Relaxed structures from a DFT study of these cases:
- the reaction Ag* + Cl* + HNMe2(g) → Ag vacancy + Ag(NMe2)(g) + HCl(g) at a top Ag atom (originally bonded to 4 Cl) on AgCl(100)
- a top Ag atom (originally bonded to 4 Cl) carrying 1 NMe2 (the surface has 1 Cl fewer) on AgCl(100)
- the etch reaction AgCl(s) + HNMe2(g) → Ag(NMe2)(g) + HCl(g) of bulk AgCl (Fm-3m)
- the reaction Ag* + Cl* → Ag vacancy + AgCl(g) at a top Ag atom (originally bonded to 4 Cl) on AgCl(100)
- the reaction Ag* + Cl* + HNMe2(g) → Ag(NMe2)* + HCl(g) at a top Ag atom (originally bonded to 4 Cl) on AgCl(100)
- the reaction Ag(NMe2)* → Ag vacancy + Ag(NMe2)(g) at a top Ag atom (originally bonded to 4 Cl) on AgCl(100)

They can include metastable forms and reference structures, such as a clean host or a free molecule. Learned potentials proposed many of the starting structures, and made any amorphous part.

A slab (Ag48C2Cl47H6N), relaxed in r2SCAN+rVV10 with the first 24 atoms held:
104
Lattice="14.0213 0 0 5.3928 12.9428 0 0 0 27.5" pbc="T T F"
Cl 13.381 0.359 6.003
Cl 8.549 1.81 6.003
Cl 2.591 2.523 6
Cl 11.781 3.973 6.004
Cl 5.829 4.673 6.002
Cl 15.015 6.129 6.002
Cl 9.067 6.83 6.003
Cl 4.235 8.28 6.004
Cl 12.298 8.995 6
Cl 7.466 10.445 6.003
Cl 15.536 11.145 6.001
Cl 10.701 12.6 6.002
Ag 2.151 0.053 6.426
Ag 11.001 1.276 6.421
Ag 5.385 2.205 6.422
Ag 14.23 3.431 6.425
Ag 8.618 4.361 6.425
Ag 3.445 5.585 6.424
Ag 11.858 6.525 6.427
Ag 6.687 7.746 6.421
Ag 15.091 8.678 6.423
Ag 9.914 9.901 6.424
Ag 18.325 10.831 6.424
Ag 13.153 12.059 6.423
Ag 3.276 2.124 8.614
Ag 9.719 6.511 8.643
Ag 8.66 1.054 8.67
Ag 11.86 3.259 8.727
Ag 15.085 5.387 8.677
Ag 4.317 7.516 8.673
Ag 12.97 8.651 8.676
Ag 7.543 9.649 8.678
Ag 16.208 10.837 8.663
Ag 10.778 11.87 8.706
Ag 5.411 12.924 8.718
Ag 6.471 4.321 8.794
Cl 11.332 0.564 9.025
Cl 6.008 1.661 8.994
Cl 14.525 2.662 8.989
Cl 9.2 3.815 9.011
Cl 3.719 4.833 9.001
Cl 12.462 5.984 8.984
Cl 6.932 6.958 9.049
Cl 15.725 8.134 9.011
Cl 10.21 9.183 9.012
Cl 4.895 10.238 9.014
Cl 13.446 11.304 9.009
Cl 8.108 12.4 9.003
Cl 3.309 2.175 11.384
Cl 9.809 6.537 11.401
Cl 16.277 10.869 11.446
Cl 8.616 1.03 11.471
Cl 14.982 5.42 11.486
Cl 12.955 8.728 11.483
Cl 7.462 9.61 11.486
Cl 10.693 11.875 11.525
Cl 0.069 0.052 11.562
Cl 11.832 3.277 11.562
Cl 4.232 7.449 11.636
Ag 14.608 2.688 11.729
Ag 9.12 3.82 11.722
Cl 6.418 4.344 11.659
Ag 6.002 1.644 11.786
Ag 3.678 4.744 11.764
Ag 12.394 5.971 11.819
Ag 15.62 8.197 11.767
Ag 4.856 10.197 11.798
Ag 13.495 11.329 11.838
Ag 8.073 12.313 11.793
Ag 11.311 0.583 11.867
Ag 7.048 6.915 11.95
Ag 10.183 9.184 11.869
Ag 4.632 6.477 13.833
Ag 3.587 1.295 13.885
Ag 12.908 3.066 14.042
Ag 15.96 5.469 14.058
Ag 10.354 6.248 14.074
Ag 12.828 7.962 14.057
Ag 8.23 9.775 14.141
Ag 5.027 12.014 14.086
Ag 11.636 12.027 14.111
Ag 9.158 1.071 14.165
Ag 16.603 10.369 14.151
Cl 1.513 3.012 14.338
Cl 9.152 3.611 14.373
Cl 8.073 7.276 14.406
Cl 6.045 1.543 14.526
Cl 15.415 7.883 14.462
Cl 4.918 9.486 14.513
Cl 10.946 9.638 14.511
Cl 14.322 11.487 14.461
Cl 11.886 0.813 14.562
Cl 7.629 12.168 14.586
Ag 6.917 4.533 14.788
Cl 12.579 5.48 14.847
H 4.021 3.662 15.357
N 5.129 5.441 15.599
C 4.219 4.418 16.116
H 6.069 7.194 16.314
H 3.259 4.846 16.444
C 5.375 6.429 16.656
H 4.665 3.917 16.986
H 4.442 6.917 16.97
H 5.808 5.937 17.537

A slab (Ag48C2Cl47H6N), relaxed in r2SCAN+rVV10 with the first 24 atoms held:
104
Lattice="14.0213 0 0 5.3928 12.9428 0 0 0 27.5" pbc="T T F"
Cl 13.381 0.359 6.003
Cl 8.549 1.81 6.003
Cl 2.591 2.523 6
Cl 11.781 3.973 6.004
Cl 5.829 4.673 6.002
Cl 15.015 6.129 6.002
Cl 9.067 6.83 6.003
Cl 4.235 8.28 6.004
Cl 12.298 8.995 6
Cl 7.466 10.445 6.003
Cl 15.536 11.145 6.001
Cl 10.701 12.6 6.002
Ag 2.151 0.053 6.426
Ag 11.001 1.276 6.421
Ag 5.385 2.205 6.422
Ag 14.23 3.431 6.425
Ag 8.618 4.361 6.425
Ag 3.445 5.585 6.424
Ag 11.858 6.525 6.427
Ag 6.687 7.746 6.421
Ag 15.091 8.678 6.423
Ag 9.914 9.901 6.424
Ag 18.325 10.831 6.424
Ag 13.153 12.059 6.423
Ag 11.804 3.235 8.629
Ag 10.781 11.823 8.6
Ag 0.004 -0.001 8.695
Ag 3.25 2.175 8.65
Ag 6.488 4.34 8.682
Ag 15.075 5.369 8.676
Ag 9.722 6.424 8.67
Ag 4.295 7.556 8.679
Ag 12.958 8.633 8.717
Ag 7.542 9.693 8.698
Ag 16.214 10.741 8.676
Ag 8.591 1.063 8.805
Cl 11.243 0.491 9.001
Cl 5.963 1.673 8.997
Cl 14.527 2.67 8.981
Cl 3.765 4.86 9.018
Cl 12.425 5.976 9.011
Cl 6.973 6.986 9.035
Cl 15.65 8.088 9.026
Cl 10.207 9.122 8.995
Cl 4.896 10.272 9.019
Cl 13.477 11.299 9.004
Cl 8.117 12.43 8.996
Cl 9.118 3.763 9.062
Cl 10.797 11.886 11.348
Cl 3.199 2.217 11.436
Cl 11.864 3.246 11.36
Cl 15.039 5.423 11.49
Cl 9.668 6.429 11.457
Cl 4.34 7.6 11.489
Cl 7.596 9.782 11.522
Cl 16.154 10.716 11.505
Cl 19.373 12.931 11.495
Cl 6.404 4.335 11.642
Cl 12.888 8.625 11.56
Ag 11.244 0.548 11.698
Cl 8.516 1.104 11.695
Ag 14.521 2.691 11.743
Ag 5.835 1.548 11.757
Ag 3.699 4.937 11.794
Ag 7.036 7.063 11.83
Ag 10.254 9.136 11.778
Ag 13.515 11.349 11.774
Ag 8.069 12.436 11.781
Ag 12.329 5.892 11.901
Ag 15.619 8.048 11.894
Ag 4.836 10.252 11.888
Ag 9.184 3.71 11.958
Ag 6.819 3.314 13.796
Ag 11.27 11.319 13.874
Ag 4.063 2.366 14.029
Ag 12.533 3.383 14.034
Ag 0.919 0.201 14.053
Ag 10.394 6.743 14.094
Ag 7.329 9.078 14.142
Ag 16.807 10.973 14.124
Ag 15.577 5.593 14.164
Ag 4.896 7.459 14.179
Ag 13.741 8.834 14.163
Cl 9.045 12.847 14.308
Cl 11.436 0.594 14.351
Cl 10.215 4.256 14.399
Cl 14.877 2.704 14.476
Cl 13.204 6.417 14.545
Cl 7.209 6.53 14.522
Cl 16.57 8.413 14.521
Cl 13.738 11.289 14.535
Cl 3.902 4.81 14.576
Cl 9.95 9.159 14.555
Cl 5.51 10.79 14.56
Ag 9.187 1.459 14.766
H 6.286 0.498 15.263
N 7.356 2.291 15.556
C 6.465 1.24 16.044
H 8.227 4.066 16.303
H 5.491 1.639 16.367
C 7.552 3.276 16.627
H 6.911 0.724 16.906
H 6.598 3.731 16.927
H 7.985 2.792 17.513

A slab (Ag48C2Cl47H6N), relaxed in r2SCAN+rVV10 with the first 24 atoms held:
104
Lattice="14.0213 0 0 5.3928 12.9428 0 0 0 27.5" pbc="T T F"
Cl 13.381 0.359 6.003
Cl 8.549 1.81 6.003
Cl 2.591 2.523 6
Cl 11.781 3.973 6.004
Cl 5.829 4.673 6.002
Cl 15.015 6.129 6.002
Cl 9.067 6.83 6.003
Cl 4.235 8.28 6.004
Cl 12.298 8.995 6
Cl 7.466 10.445 6.003
Cl 15.536 11.145 6.001
Cl 10.701 12.6 6.002
Ag 2.151 0.053 6.426
Ag 11.001 1.276 6.421
Ag 5.385 2.205 6.422
Ag 14.23 3.431 6.425
Ag 8.618 4.361 6.425
Ag 3.445 5.585 6.424
Ag 11.858 6.525 6.427
Ag 6.687 7.746 6.421
Ag 15.091 8.678 6.423
Ag 9.914 9.901 6.424
Ag 18.325 10.831 6.424
Ag 13.153 12.059 6.423
Ag 11.829 3.201 8.649
Ag 7.524 9.685 8.615
Ag 0.015 0.005 8.673
Ag 8.628 1.083 8.667
Ag 3.274 2.186 8.682
Ag 6.508 4.297 8.676
Ag 15.101 5.375 8.671
Ag 4.306 7.541 8.65
Ag 12.966 8.638 8.665
Ag 16.2 10.791 8.662
Ag 10.782 11.835 8.682
Ag 9.702 6.451 8.807
Cl 11.3 0.515 8.994
Cl 5.955 1.668 9.049
Cl 14.566 2.693 8.994
Cl 3.785 4.841 9.028
Cl 12.412 5.961 9.011
Cl 6.977 6.95 9.023
Cl 15.664 8.097 9
Cl 10.191 9.083 9.003
Cl 4.882 10.262 9.001
Cl 13.434 11.305 9
Cl 8.146 12.452 8.986
Cl 9.168 3.842 9.071
Cl 8.656 1.09 11.422
Cl 11.888 3.215 11.405
Cl 4.315 7.556 11.446
Cl 7.491 9.778 11.377
Cl 16.193 10.8 11.438
Cl 13.999 0.017 11.451
Cl 3.216 2.232 11.531
Cl 15.056 5.456 11.479
Cl 12.937 8.678 11.476
Cl 10.749 11.813 11.47
Cl 6.453 4.262 11.642
Ag 12.295 5.946 11.716
Ag 8.089 12.482 11.734
Ag 5.945 1.564 11.847
Ag 14.545 2.724 11.775
Ag 3.715 4.907 11.838
Cl 9.576 6.474 11.752
Ag 6.977 7.145 11.799
Ag 15.613 8.145 11.798
Ag 10.238 9.122 11.763
Ag 13.449 11.379 11.826
Ag 11.313 0.537 11.911
Ag 4.824 10.295 11.913
Ag 9.284 3.771 12.062
Ag 7.236 5.045 13.769
Ag 8.146 9.411 13.911
Ag 9.104 0.22 13.996
Ag 12.474 2.385 14.005
Ag 15.524 4.902 14.037
Ag 4.876 6.753 14
Ag 16.732 9.947 14.005
Ag 3.837 1.767 14.089
Ag 13.329 8.133 14.076
Ag 5.858 12.313 14.091
Ag 11.281 11.451 14.168
Cl 6.344 0.991 14.443
Cl 10.004 2.575 14.399
Cl 12.565 5.649 14.365
Cl 5.59 9.173 14.389
Cl 8.309 12.195 14.448
Cl 14.913 2.415 14.503
Cl 16.011 7.524 14.466
Cl 10.58 9.03 14.508
Cl 14.001 10.708 14.481
Cl 17.417 12.393 14.48
Cl 4.109 4.41 14.593
Ag 10.159 5.576 14.792
H 7.985 7.667 15.495
N 8.15 5.566 15.585
H 8.128 3.523 16.135
C 7.787 6.846 16.189
H 6.724 6.886 16.468
C 7.873 4.495 16.553
H 6.813 4.488 16.84
H 8.378 7.026 17.097
H 8.467 4.645 17.465

A slab (Ag48C2Cl47H6N), relaxed in r2SCAN+rVV10 with the first 24 atoms held:
104
Lattice="14.0213 0 0 5.3928 12.9428 0 0 0 27.5" pbc="T T F"
Cl 13.381 0.359 6.003
Cl 8.549 1.81 6.003
Cl 2.591 2.523 6
Cl 11.781 3.973 6.004
Cl 5.829 4.673 6.002
Cl 15.015 6.129 6.002
Cl 9.067 6.83 6.003
Cl 4.235 8.28 6.004
Cl 12.298 8.995 6
Cl 7.466 10.445 6.003
Cl 15.536 11.145 6.001
Cl 10.701 12.6 6.002
Ag 2.151 0.053 6.426
Ag 11.001 1.276 6.421
Ag 5.385 2.205 6.422
Ag 14.23 3.431 6.425
Ag 8.618 4.361 6.425
Ag 3.445 5.585 6.424
Ag 11.858 6.525 6.427
Ag 6.687 7.746 6.421
Ag 15.091 8.678 6.423
Ag 9.914 9.901 6.424
Ag 18.325 10.831 6.424
Ag 13.153 12.059 6.423
Ag 8.591 1.043 8.648
Ag 15.094 5.385 8.649
Ag 4.287 7.527 8.616
Ag 0.037 0.03 8.686
Ag 3.272 2.139 8.672
Ag 11.865 3.217 8.673
Ag 9.731 6.482 8.669
Ag 12.963 8.632 8.661
Ag 7.546 9.678 8.682
Ag 16.193 10.792 8.671
Ag 10.786 11.871 8.666
Ag 6.467 4.296 8.807
Cl 11.327 0.538 8.993
Cl 14.571 2.685 9.028
Cl 9.175 3.806 9.01
Cl 3.742 4.791 9.024
Cl 12.43 5.938 9.002
Cl 6.954 6.929 9.002
Cl 15.667 8.105 9.001
Cl 10.199 9.149 9.001
Cl 4.91 10.298 8.985
Cl 13.457 11.299 8.994
Cl 5.931 1.686 9.071
Cl 8.112 12.452 9.05
Cl 8.651 1.058 11.403
Cl 15.101 5.4 11.447
Cl 4.254 7.621 11.377
Cl 12.956 8.642 11.437
Cl 16.155 10.803 11.449
Cl 10.815 11.876 11.423
Cl 14.002 0.077 11.533
Cl 11.819 3.299 11.48
Cl 9.7 6.521 11.479
Cl 7.514 9.658 11.47
Cl 3.218 2.104 11.641
Ag 9.058 3.787 11.713
Ag 4.853 10.324 11.729
Ag 11.308 0.566 11.774
Ag 14.502 2.751 11.837
Cl 6.34 4.319 11.751
Ag 3.741 4.989 11.802
Ag 12.377 5.988 11.799
Ag 7.002 6.967 11.762
Ag 10.214 9.222 11.828
Ag 8.104 12.349 11.847
Ag 15.609 8.139 11.913
Ag 13.47 11.323 11.913
Ag 6.048 1.616 12.063
Ag 4 2.887 13.77
Ag 4.909 7.257 13.912
Ag 9.236 0.241 14.005
Ag 12.295 2.745 14.036
Ag 15.661 4.598 14.002
Ag 13.494 7.79 14.004
Ag 11.262 11.006 13.993
Ag 10.094 5.978 14.079
Ag 16.64 10.161 14.09
Ag 6.001 12.557 14.089
Ag 8.045 9.295 14.169
Cl 6.766 0.421 14.4
Cl 9.326 3.496 14.363
Cl 16.375 7.02 14.388
Cl 5.071 10.045 14.444
Cl 8.506 11.775 14.445
Cl 11.674 0.263 14.503
Cl 12.778 5.365 14.467
Cl 7.34 6.875 14.51
Cl 10.766 8.55 14.483
Cl 14.178 10.238 14.478
Cl 14.9 2.253 14.595
Ag 6.92 3.422 14.792
H 4.744 5.511 15.493
N 4.911 3.41 15.585
H 4.889 1.367 16.137
C 4.547 4.69 16.189
H 3.484 4.73 16.467
C 4.634 2.34 16.553
H 3.574 2.332 16.84
H 5.138 4.872 17.096
H 5.227 2.49 17.466

A molecule (AgC2H6N), relaxed in r2SCAN+rVV10:
10
AgC2H6N
Ag -0.363 1.216 2.133
N -0.413 -0.083 0.538
C 0.837 -0.793 0.348
C -0.803 0.558 -0.702
H 1.148 -1.281 1.272
H 1.671 -0.17 -0.015
H 0.682 -1.578 -0.411
H -1.742 1.1 -0.578
H -0.963 -0.222 -1.465
H -0.054 1.252 -1.12
